Relaxed crystal structures

CsSnSb (P63mc), relaxed in r2SCAN:
{"group": "P6_3mc", "cell": {"a": 4.504, "c": 14.287}, "sites": [["Cs", "2b", "1/3", "2/3", 0.786], ["Sn", "2a", 0, 0, -0.0054], ["Sb", "2b", "1/3", "2/3", 0.0909]]}

CsCdSb (P213), relaxed in r2SCAN+rVV10:
{"group": "P2_13", "cell": {"a": 7.771}, "sites": [["Cs", "4a", 0.1143, 0.1143, 0.1143], ["Cd", "4a", 0.3901, 0.3901, 0.3901], ["Sb", "4a", 0.8201, 0.8201, 0.8201]]}

CsZn4Sb3 (R-3m), relaxed in r2SCAN:
{"group": "R-3m", "cell": {"a": 4.474, "c": 39.255}, "sites": [["Cs", "3a", 0, 0, 0], ["Zn", "6c", 0, 0, 0.4212], ["Zn", "6c", 0, 0, 0.1946], ["Sb", "6c", 0, 0, 0.2614], ["Sb", "3b", 0, 0, 0.5]]}

Cs2NaSb (P63/mmc), relaxed in r2SCAN:
{"group": "P6_3/mmc", "cell": {"a": 5.804, "c": 12.602}, "sites": [["Cs", "4f", "1/3", "2/3", 0.5876], ["Na", "2b", 0, 0, 0.25], ["Sb", "2c", "1/3", "2/3", 0.25]]}

CsCdSb (P-6m2), relaxed in r2SCAN+rVV10:
{"group": "P-6m2", "cell": {"a": 4.835, "c": 5.882}, "sites": [["Cs", "1a", 0, 0, 0], ["Cd", "1d", "1/3", "2/3", 0.5], ["Sb", "1f", "2/3", "1/3", 0.5]]}

Hf3Pt4Sb4 (P-43m), relaxed in r2SCAN:
{"group": "P-43m", "cell": {"a": 6.324}, "sites": [["Hf", "3c", 0, 0.5, 0.5], ["Pt", "4e", 0.2607, 0.2607, 0.2607], ["Sb", "1b", 0.5, 0.5, 0.5], ["Sb", "3d", 0.5, 0, 0]]}

Th3Pt4Sb4 (I-42m), relaxed in r2SCAN+rVV10:
{"group": "I-42m", "cell": {"a": 6.737, "c": 13.233}, "sites": [["Th", "2b", 0, 0, 0.5], ["Th", "4d", 0, 0.5, 0.25], ["Pt", "8i", 0.2609, 0.2609, 0.1311], ["Sb", "4c", 0, 0.5, 0], ["Sb", "4e", 0, 0, 0.2356]]}

YPtSb (F-43m), relaxed in HSE06:
{"group": "F-43m", "cell": {"a": 6.564}, "sites": [["Y", "4b", 0.5, 0.5, 0.5], ["Pt", "4c", 0.25, 0.25, 0.25], ["Sb", "4a", 0, 0, 0]]}
